Relaxed structures: Fm-3m NiO(100) on C2/m Ga2O3(100)

2 cells of NiO(100) on 2 of Ga2O3(100), with [011] along [001]; the film is strained by +3.7% and −1.1% in the plane and −0.5% along its normal. The learned potential PET-MAD placed the film on the substrate, for up to three pairs of terminations. DFT then relaxed up to 6 Å on each side of the interface, with the rest of the substrate held and the rest of the film rigid, and the same atoms of each slab alone.

The interface (32 Ga, 36 Ni and 84 O atoms), relaxed in r2SCAN+rVV10:
152
Lattice="0 5.807 0 -6.0793 0 0 0 0 53.76" pbc="T T F"
O -4.562 1.219 6.592
O -1.522 1.219 6.592
O -4.56 4.522 6.61
O -1.52 4.522 6.61
Ga -3.042 5.777 6.869
Ga -0.002 5.777 6.869
Ga -4.56 2.866 7.469
Ga -1.52 2.866 7.469
O -3.04 2.854 8.531
O 0 2.854 8.531
O -3.04 5.8 8.759
O 0 5.8 8.759
Ga -4.559 5.769 9.774
Ga -1.52 5.769 9.774
Ga -3.042 2.958 10.48
Ga -0.002 2.958 10.48
O -4.561 4.153 10.615
O -1.522 4.153 10.615
O -4.561 1.573 10.684
O -1.521 1.573 10.684
O -3.04 2.749 12.503
O 0 2.749 12.503
O -3.04 0.141 12.591
O 0 0.141 12.591
Ga -4.559 1.353 12.671
Ga -1.52 1.353 12.671
Ga -3.04 4.341 13.479
Ga 0 4.341 13.479
O -4.559 4.299 14.518
O -1.52 4.299 14.518
O -4.559 1.485 14.602
O -1.52 1.485 14.602
Ga -3.04 1.442 15.64
Ga 0 1.442 15.64
Ga -4.559 4.431 16.448
Ga -1.52 4.431 16.448
O -3.04 5.643 16.528
O 0 5.643 16.528
O -3.04 3.035 16.616
O 0 3.035 16.616
O -4.559 4.206 18.445
O -1.52 4.206 18.445
O -4.559 1.599 18.533
O -1.52 1.599 18.533
Ga -3.04 2.811 18.613
Ga 0 2.811 18.613
Ga -4.559 5.799 19.42
Ga -1.52 5.799 19.42
O -3.04 2.943 20.543
O 0 2.943 20.543
O -3.04 5.756 20.459
O 0 5.756 20.459
Ga -4.559 2.9 21.582
Ga -1.52 2.9 21.582
Ga -3.04 0.081 22.39
Ga 0 0.081 22.39
O -4.559 1.293 22.47
O -1.52 1.293 22.47
O -4.559 4.492 22.558
O -1.52 4.492 22.558
O -3.039 5.666 24.394
O 0 5.667 24.394
O -6.079 3.051 24.478
O -3.039 3.051 24.478
Ga -4.559 4.26 24.549
Ga -1.519 4.26 24.549
Ga -6.079 1.449 25.377
Ga -3.039 1.449 25.376
O -4.559 1.429 26.418
O -1.519 1.429 26.418
O -4.559 4.377 26.481
O -1.519 4.376 26.481
Ga -3.039 4.357 27.509
Ga 0.001 4.357 27.509
Ga -4.558 1.448 28.368
Ga -1.518 1.447 28.368
O -6.078 2.763 28.45
O -3.038 2.762 28.45
O -6.078 0.137 28.463
O -3.039 0.137 28.462
O -4.556 1.453 30.376
O -1.517 1.454 30.376
Ni -6.076 2.955 30.499
Ni -3.037 2.955 30.499
Ni -6.076 5.755 30.503
Ni -3.036 5.755 30.503
O -4.553 4.355 30.587
O -1.514 4.354 30.587
O -6.077 0.024 32.566
O -3.038 0.024 32.566
Ni -4.555 1.452 32.553
Ni -1.516 1.452 32.553
O -6.077 2.879 32.565
O -3.038 2.88 32.565
Ni -4.559 4.355 32.578
Ni -1.52 4.355 32.578
Ni -3.041 0.003 34.626
Ni -0.001 0.003 34.626
O -4.561 1.452 34.626
O -1.521 1.452 34.626
Ni -3.041 2.901 34.626
Ni -0.001 2.901 34.626
O -4.561 4.355 34.632
O -1.521 4.355 34.632
O -3.046 0 36.687
O -0.006 0 36.687
Ni -4.566 1.452 36.687
Ni -1.526 1.452 36.687
O -3.046 2.903 36.687
O -0.006 2.903 36.687
Ni -4.566 4.355 36.687
Ni -1.526 4.355 36.687
Ni -3.051 0 38.751
Ni -0.012 0 38.751
O -4.571 1.452 38.751
O -1.531 1.452 38.751
Ni -3.051 2.903 38.751
Ni -0.012 2.903 38.751
O -4.571 4.355 38.751
O -1.531 4.355 38.751
O -3.057 0 40.816
O -0.017 0 40.816
Ni -4.576 1.452 40.816
Ni -1.537 1.452 40.816
O -3.057 2.903 40.816
O -0.017 2.903 40.816
Ni -4.576 4.355 40.816
Ni -1.537 4.355 40.816
Ni -3.058 0 42.909
Ni -0.018 0 42.908
O -4.577 1.451 42.893
O -1.538 1.452 42.892
Ni -3.058 2.903 42.909
Ni -0.018 2.903 42.908
O -4.577 4.355 42.893
O -1.538 4.355 42.892
O -3.059 0 44.979
O -0.019 0 44.978
Ni -4.579 1.452 44.998
Ni -1.539 1.452 44.998
O -3.059 2.903 44.979
O -0.019 2.903 44.978
Ni -4.579 4.355 44.998
Ni -1.539 4.355 44.998
Ni -3.059 0 47.08
Ni -0.019 0 47.078
O -4.578 1.452 47.095
O -1.539 1.452 47.095
Ni -3.059 2.903 47.08
Ni -0.019 2.903 47.078
O -4.578 4.355 47.095
O -1.539 4.355 47.095

The strained slab of Fm-3m NiO(100) alone (36 Ni and 36 O atoms), relaxed in r2SCAN+rVV10:
72
Lattice="0 5.807 0 -6.0793 0 0 0 0 30.24" pbc="T T F"
Ni -6.065 0.001 6.881
Ni -3.026 0 6.881
O -4.549 1.452 6.864
O -1.51 1.452 6.864
Ni -6.065 2.904 6.881
Ni -3.026 2.904 6.881
O -4.55 4.356 6.864
O -1.51 4.356 6.864
O -6.077 0 8.921
O -3.038 0 8.92
Ni -4.555 1.452 8.905
Ni -1.516 1.452 8.905
O -6.077 2.904 8.92
O -3.038 2.904 8.92
Ni -4.555 4.356 8.905
Ni -1.516 4.356 8.905
Ni -6.075 0 10.984
Ni -3.035 0 10.984
O -4.555 1.452 10.987
O -1.515 1.452 10.987
Ni -6.075 2.904 10.984
Ni -3.035 2.904 10.984
O -4.554 4.355 10.987
O -1.515 4.355 10.986
O -6.075 0 13.056
O -3.035 0 13.056
Ni -4.555 1.452 13.056
Ni -1.515 1.452 13.056
O -6.075 2.903 13.056
O -3.035 2.903 13.056
Ni -4.555 4.355 13.056
Ni -1.515 4.355 13.056
Ni -3.04 0 15.121
Ni -0.001 0 15.121
O -4.56 1.452 15.121
O -1.52 1.452 15.121
Ni -3.04 2.903 15.121
Ni -0.001 2.903 15.121
O -4.56 4.355 15.121
O -1.52 4.355 15.121
O -3.046 0 17.185
O -0.006 0 17.185
Ni -4.565 1.452 17.185
Ni -1.526 1.452 17.185
O -3.046 2.903 17.185
O -0.006 2.903 17.185
Ni -4.565 4.355 17.185
Ni -1.526 4.355 17.185
Ni -3.047 0 19.278
Ni -0.007 0 19.278
O -4.566 1.452 19.263
O -1.527 1.452 19.262
Ni -3.047 2.903 19.278
Ni -0.007 2.903 19.278
O -4.566 4.355 19.263
O -1.527 4.355 19.262
O -3.048 0 21.349
O -0.008 0 21.347
O -3.048 2.903 21.349
O -0.008 2.903 21.347
Ni -4.568 1.452 21.368
Ni -1.528 1.452 21.367
Ni -4.568 4.355 21.368
Ni -1.528 4.355 21.367
Ni -3.048 0 23.449
Ni -0.008 0 23.448
Ni -3.048 2.904 23.449
Ni -0.008 2.904 23.448
O -4.567 1.452 23.465
O -1.528 1.452 23.465
O -4.567 4.355 23.465
O -1.528 4.355 23.465
